Relaxed surfaces of NH11CoC5O7S (P21)

Miller indices refer to the conventional cell with roughly a = 5.3 Å, b = 9.6 Å, c = 9.8 Å, beta = 101.1°. A slab's termination, or an adsorbate's site, needn't be the most stable one. Unless it was free, the lattice is the bulk crystal's, which may come from another functional.

A (100) slab (30 C, 6 Co, 66 H, 6 N, 42 O and 6 S atoms, net moment 18 μB), relaxed in r2SCAN+rVV10:
156
Lattice="9.5601 0 0 0 9.6446 0 0 0 29.5418" pbc="T T F"
H 5.339 3.595 7.215
O 8.776 0.52 7.28
H 3.077 6.702 7.298
O 3.421 5.873 7.645
H 7.489 2.491 7.67
H 1.241 3.397 7.744
H 2.635 5.266 7.758
H 6.712 5.23 7.853
O 1.361 4.282 8.132
C 0.001 0.664 8.209
O 1.021 1.446 8.253
C 5.653 3.523 8.26
C 6.718 2.454 8.44
H 6.29 1.455 8.465
O 5.349 7.832 8.631
N 6.248 4.822 8.657
O 3.898 2.09 8.933
H 6.239 8.133 8.86
H 4.683 8.508 8.892
C 4.391 3.228 9.087
H 1.515 4.064 9.068
S 9.055 7.748 9.118
H 8.207 5.05 9.41
Co 4.631 6.017 9.375
O 3.071 8.946 9.459
C 9.26 9.531 9.504
C 7.242 4.65 9.736
Co 2.286 1.249 9.807
O 3.927 4.146 9.818
H 8.319 0.266 9.91
S 7.411 2.847 10.072
C 2.572 8.059 10.196
H 0.231 2.807 10.356
O 3.086 6.919 10.393
N 0.731 0.012 10.543
O 1.16 2.975 10.599
H 0.637 6.293 10.65
C 0.211 7.294 10.724
C 6.86 5.332 11.05
O 5.835 6.088 11.045
C 1.282 8.361 10.955
H 0.329 0.465 11.367
H 1.105 3.382 11.493
H 9.024 7.32 11.519
O 3.407 1.097 11.577
H 5.426 7.817 11.585
H 4.014 0.339 11.67
H 2.832 6.327 11.98
H 1.545 8.413 12.019
O 5.266 8.692 11.988
O 7.552 5.097 12.055
H 6.17 9.081 12.123
O 7.678 0.096 12.321
H 4.212 3.688 12.333
H 3.098 1.37 12.469
H 9.175 4.674 12.509
H 6.254 2.464 12.724
O 0.517 4.425 12.809
H 1.753 5.559 12.869
O 2.561 6.126 12.903
H 5.613 5.233 13.076
O 9.522 1.001 13.172
C 8.456 0.324 13.266
C 4.489 3.555 13.386
H 5.042 1.445 13.542
C 5.51 2.426 13.521
H 4.81 8.213 13.518
H 0.4 3.968 13.668
O 2.658 2.142 13.928
N 5.13 4.799 13.862
C 3.194 3.269 14.166
S 7.981 7.544 14.396
O 4.779 7.827 14.436
H 7.093 4.936 14.581
H 5.717 7.593 14.603
O 1.945 8.96 14.605
C 8.111 9.367 14.631
Co 3.583 6.059 14.656
Co 1.095 1.236 14.886
H 8.521 2.771 14.939
O 2.733 4.137 14.937
C 6.127 4.544 14.911
H 7.145 0.114 14.961
S 6.257 2.721 15.146
O 9.459 3.004 15.106
C 1.484 8.091 15.376
O 2.02 6.965 15.614
N 9.108 9.621 15.68
H 4.278 8.791 15.874
H 9.428 3.39 16.024
H 9.196 6.267 16
C 8.728 7.248 16.021
C 0.189 8.377 16.156
C 5.782 5.147 16.275
O 4.716 5.824 16.37
H 8.625 0.411 16.465
O 2.117 1.304 16.638
H 2.925 0.737 16.673
O 4.161 9.248 16.733
H 7.984 7.286 16.818
H 5.063 9.496 17.033
H 1.581 6.193 17.073
O 6.56 4.919 17.221
H 0.466 8.51 17.209
H 8.068 4.259 17.419
O 6.687 0.275 17.487
H 3.133 3.591 17.523
H 1.846 1.504 17.562
O 8.972 3.87 17.554
H 0.664 5.161 17.871
H 5.214 2.498 18.023
H 8.812 2.995 17.957
O 1.271 5.92 17.964
H 3.573 8.204 18.049
H 4.349 5.287 18.175
C 7.378 0.51 18.492
O 8.403 1.266 18.497
C 3.396 3.539 18.587
C 4.467 2.471 18.817
H 4.041 1.471 18.892
O 3.518 7.797 18.943
N 3.947 4.834 18.998
O 1.592 2.097 19.149
H 4.447 7.629 19.186
C 2.106 3.237 19.346
S 6.828 7.67 19.47
H 5.919 5.088 19.632
Co 2.392 6.071 19.735
O 0.751 8.968 19.724
C 6.996 9.472 19.806
C 4.978 4.709 20.038
H 6.031 0.227 20.132
O 1.607 4.124 20.083
Co 0.047 1.195 20.167
S 5.183 2.926 20.424
C 0.288 8.05 20.455
H 3.163 8.886 20.473
H 9.555 3.686 20.649
O 0.78 6.912 20.609
H 7.999 3.311 20.682
N 7.991 -0.001 20.885
O 8.889 3.01 20.911
H 7.948 6.277 21.077
C 7.52 7.277 21.102
C 4.678 5.486 21.333
O 3.657 6.268 21.289
C 8.585 8.345 21.282
O 3.318 9.105 21.41
H 7.526 0.407 21.689
H 2.043 0.444 21.784
H 3.437 8.22 21.798
O 1.257 1.051 21.897
H 6.749 7.313 21.871
H 1.601 1.88 22.244
O 5.462 5.342 22.262
H 8.899 8.417 22.327

A (001) slab (20 C, 4 Co, 44 H, 4 N, 28 O and 4 S atoms, net moment 12 μB), relaxed in r2SCAN+rVV10:
104
Lattice="5.1778 0 0 0 9.6446 0 0 0 32.607" pbc="T T F"
H 4.872 0.103 6.991
O 2.148 9.644 7.159
C 4.361 0.403 7.909
S 4.096 2.221 7.854
C 3.015 9.334 7.979
H 1.296 2.48 8.212
H 0.026 6.913 8.38
H 0.919 9.36 8.646
H 2.594 4.614 8.674
C 0.408 2.488 8.845
O 2.879 8.446 8.895
N 0.063 0.098 9.051
O 5.05 6.604 9.281
H 0.314 3.44 9.367
O 2.401 5.222 9.398
H 3.203 5.767 9.494
H 0.719 6.183 9.53
C 0.432 1.303 9.808
H 1.436 1.162 10.225
Co 4.27 8.406 10.361
H 2.199 4.121 10.778
C 4.65 1.506 10.979
O 3.807 0.625 11.249
O 2.096 3.52 11.542
O 4.818 2.582 11.635
H 1.152 3.238 11.61
O 3.059 7.331 11.608
H 1.508 8.009 11.676
O 0.577 8.304 11.799
O 4.114 5.415 12.069
C 3.239 6.278 12.294
H 0.569 8.99 12.504
Co 3.589 3.539 12.923
H 1.248 5.95 12.985
C 2.237 6.072 13.441
H 4.934 1.097 13.599
O 0.566 0.577 13.729
H 2.122 1.404 13.725
H 2.393 8.204 13.909
O 2.993 1.794 13.982
N 2.547 4.852 14.208
O 5.032 3.741 14.393
C 2.219 7.253 14.413
H 1.67 4.401 14.478
H 0.521 0.301 14.68
H 2.879 2.014 14.93
H 1.281 7.291 14.968
C 4.731 4.469 15.385
C 3.347 5.116 15.406
S 3.624 6.935 15.515
O 0.328 4.727 16.329
H 2.794 4.779 16.287
O 0.343 9.549 16.278
H 3.054 9.601 16.32
S 2.224 2.113 17.092
C 2.502 0.294 17.201
C 1.118 9.292 17.222
H 4.568 2.469 17.639
H 2.97 6.836 17.677
H 0.15 5.124 17.927
H 4.179 9.223 18.129
C 3.63 2.431 18.194
O 0.816 8.563 18.214
N 3.302 0.03 18.399
O 2.856 6.616 18.625
H 3.456 3.381 18.698
O 0.105 5.399 18.878
H 3.726 6.226 18.882
H 0.915 5.92 19.008
C 3.612 1.249 19.166
H 4.6 1.127 19.622
Co 2.259 8.361 19.684
H 0.102 4.168 20.103
C 2.61 1.456 20.313
O 1.735 0.593 20.538
O 0.093 3.481 20.808
H 4.34 3.187 20.931
O 2.789 2.508 20.999
O 1.03 7.405 20.972
H 4.697 8.06 20.997
O 3.752 8.342 21.065
O 2.042 5.448 21.358
C 1.199 6.328 21.628
H 3.65 8.943 21.829
Co 1.578 3.583 22.246
H 4.412 5.984 22.382
C 0.239 6.125 22.799
H 2.645 0.944 23.113
H 5.13 1.361 23.077
O 3.448 0.4 23.209
H 0.357 8.263 23.24
O 0.799 1.782 23.326
N 0.608 4.92 23.556
O 2.969 3.624 23.712
C 0.263 7.311 23.762
H 3.254 9.436 23.933
H 4.93 4.538 23.961
H 0.644 2.09 24.227
H 4.553 7.302 24.395
C 2.833 4.512 24.628
C 1.488 5.226 24.698
S 1.752 7.044 24.753
O 3.701 4.821 25.448
H 0.976 4.925 25.616
